Relaxed surfaces of LaAuZnAs2 (Cm)

Miller indices refer to the conventional cell with roughly a = 7.5 Å, b = 4.3 Å, c = 6.9 Å, beta = 94.0°. A slab's termination, or an adsorbate's site, needn't be the most stable one. Unless it was free, the lattice is the bulk crystal's, which may come from another functional.

A (111) slab (10 As, 5 Au, 5 La and 5 Zn atoms), relaxed in r2SCAN+rVV10 with the first 9 atoms held:
25
Lattice="4.3246 0 0 1.6741 7.9681 0 0 0 30.3369" pbc="T T F"
As 3.864 1.991 12.124
Zn 1.75 0.692 12.834
Au 3.96 5.593 14.275
As 1.776 4.437 15.022
La 3.913 2.354 15.229
As 1.727 0.12 15.351
Zn 5.612 6.79 16.062
Au 1.823 3.723 17.503
As 3.964 2.567 18.25
As 4.216 0.099 8.282
Au 2.049 1.364 8.519
La 3.785 6.045 8.764
As 1.68 3.881 8.925
Zn 4.022 2.552 9.626
Au 1.728 7.442 10.821
As 3.874 6.373 11.789
La 1.706 4.229 11.972
La 1.762 0.475 18.427
As 5.612 6.225 18.553
Zn 3.51 4.943 19.237
Au 3.888 1.579 20.618
La 5.649 6.473 21.526
Zn 1.482 3.066 21.627
As 1.772 0.601 21.74
As 3.545 4.384 21.731

A (20-1) slab (10 As, 5 Au, 5 La and 5 Zn atoms), relaxed in r2SCAN+rVV10 with the first 12 atoms held:
25
Lattice="4.299 0 0 -2.1495 7.6086 0 0 0 31.7328" pbc="T T F"
La 0 3.172 12.363
As 2.15 5.258 12.813
Au 0 6.368 13.712
Zn 2.15 1.315 14.62
As 0 2.52 15.388
La 2.15 4.76 15.763
As 0 6.846 16.213
Au 0 0.347 17.113
Zn 0 2.903 18.02
As 2.15 4.108 18.788
La 0 6.348 19.163
As 0 0.825 19.613
As 2.15 7.046 8.7
Zn 0 5.836 8.842
La 2.15 1.475 9.123
As 0 3.491 9.173
Au 2.15 4.573 10.335
Zn 2.15 7.334 11.285
As 2.15 0.956 12.019
Au 2.15 1.911 20.641
Zn 2.15 4.498 21.47
As 0 5.866 22.105
La 0 0.294 22.546
Au 0 3.468 22.838
As 2.15 2.262 23.261

A (001) slab (4 As, 2 Au, 2 La and 2 Zn atoms), relaxed in r2SCAN+rVV10 with the first 4 atoms held:
10
Lattice="4.299 0 0 2.1495 3.7526 0 0 0 27.4969" pbc="T T F"
As 4.299 2.996 12.158
Au 2.15 1.711 12.783
Zn 4.299 3.56 14.714
As 2.15 2.354 15.481
Zn 4.299 3.042 8.176
As 2.15 1.788 8.41
La 4.299 0.53 10.502
La 4.299 1.078 17.409
As 4.299 3.577 19.175
Au 2.15 2.32 19.437

A (10-1) slab (12 As, 6 Au, 6 La and 6 Zn atoms), relaxed in r2SCAN+rVV10 with the first 10 atoms held:
30
Lattice="4.299 0 0 0 9.8048 0 0 0 29.5588" pbc="T T F"
As 0 0.31 13.097
La 2.15 8.002 13.398
Zn 2.15 4.375 13.521
Au 2.15 1.663 13.556
As 0 5.771 13.823
As 2.15 2.978 15.736
La 0 0.866 16.037
Au 0 4.332 16.195
Zn 0 7.043 16.16
As 2.15 8.439 16.462
As 0 4.706 7.704
La 2.15 2.745 8.144
Au 2.15 5.858 8.347
As 0 0.608 8.507
Zn 2.15 9.305 9
As 2.15 7.362 10.41
La 0 5.291 10.744
Zn 0 1.735 10.853
Au 0 8.768 10.944
As 2.15 3.115 11.182
As 0 5.684 18.381
La 2.15 3.57 18.636
Zn 2.15 9.661 18.916
As 0 1.378 19.005
Au 2.15 7.003 19.007
Au 0 9.182 20.585
Zn 0 2.687 21.141
La 0 6.026 21.346
As 2.15 8.156 21.383
As 2.15 3.784 21.727

A (112) slab (12 As, 6 Au, 6 La and 6 Zn atoms), relaxed in r2SCAN+rVV10 with the first 10 atoms held:
30
Lattice="4.3246 0 0 -0.5137 10.3544 0 0 0 29.0918" pbc="T T F"
As 1.213 7.413 12.787
Zn 3.424 5.958 13.058
La 3.399 9.573 13.368
Au 3.96 2.595 13.471
As 1.776 1.263 13.821
As 3.401 4.63 15.271
Zn 1.287 3.175 15.542
La 1.262 6.79 15.851
Au 1.309 10.166 15.955
As 3.45 8.834 16.304
As 1.637 2.507 7.846
Zn 3.808 1.389 8.382
La 3.804 4.712 8.36
As 1.601 6.807 8.494
Au 3.773 7.94 9.083
As 3.357 10.19 10.335
Zn 1.415 8.635 10.552
Au 1.773 5.468 10.766
La 1.698 2.036 10.918
As 3.902 4.122 11.32
As 1.285 1.855 17.751
Zn 3.503 0.432 18.028
Au 3.395 7.268 18.3
La 3.447 3.976 18.385
As 1.266 6.031 18.948
Zn 0.954 8.349 19.774
As 3.044 9.504 20.241
La 1.349 1.218 20.774
Au 1.328 4.312 20.811
As 3.496 3.124 21.356

A (113) slab (12 As, 6 Au, 6 La and 6 Zn atoms), relaxed in r2SCAN+rVV10 with the first 13 atoms held:
30
Lattice="4.3246 0 0 1.6231 13.3705 0 0 0 27.058" pbc="T T F"
As 3.913 2.509 11.544
Zn 1.236 7.263 11.667
As 3.35 8.743 11.671
La 5.536 10.758 12.643
Au 3.96 0.686 13.371
As 3.399 12.683 13.468
Zn 3.424 4.067 13.59
As 1.213 5.547 13.595
La 3.399 7.562 14.566
Au 3.446 10.86 15.295
As 1.262 9.487 15.391
Zn 1.287 0.871 15.514
As 3.401 2.351 15.518
As 1.641 1.596 7.841
Zn 3.82 0.394 8.16
La 3.767 3.672 8.771
As 1.534 5.698 9.312
As 5.48 11.764 9.629
Au 3.689 6.706 10.049
Zn 3.327 10.606 10.006
La 1.705 0.606 10.77
Au 1.794 3.987 11.323
La 1.281 4.384 16.563
Zn 5.337 11.588 16.818
Au 1.267 7.528 16.991
As 3.435 6.339 17.394
As 3.049 12.631 17.499
La 3.513 1.252 18.4
Au 3.483 4.306 18.924
As 1.333 2.995 19.309

A (20-3) slab (12 As, 6 Au, 6 La and 6 Zn atoms), relaxed in r2SCAN+rVV10 with the first 13 atoms held:
30
Lattice="4.299 0 0 -2.1495 12.7492 0 0 0 27.3952" pbc="T T F"
Zn 0 2.788 11.452
As 2.15 4.216 11.459
As 0 11.472 11.878
Au 0 0.142 12.047
La 2.15 9.468 12.61
Zn 2.15 5.944 13.481
As 0 7.373 13.488
As 0 1.879 13.907
Au 2.15 3.299 14.076
La 0 12.624 14.639
Zn 0 9.101 15.511
As 2.15 10.529 15.517
As 2.15 5.036 15.937
As 0 5.077 7.713
Au 2.15 6.376 8.148
La 2.15 3.277 8.55
As 0 1.223 9.353
As 2.15 8.363 9.747
Zn 2.15 0.211 9.981
Au 0 9.568 10.177
La 0 6.348 10.507
Au 0 6.521 16.23
La 0 3.015 16.619
Zn 2.15 12.297 17.293
Au 2.15 8.846 17.393
As 2.15 0.716 17.667
As 0 8.031 18.393
La 2.15 5.949 18.764
Zn 2.15 2.632 19.233
As 0 3.823 19.586
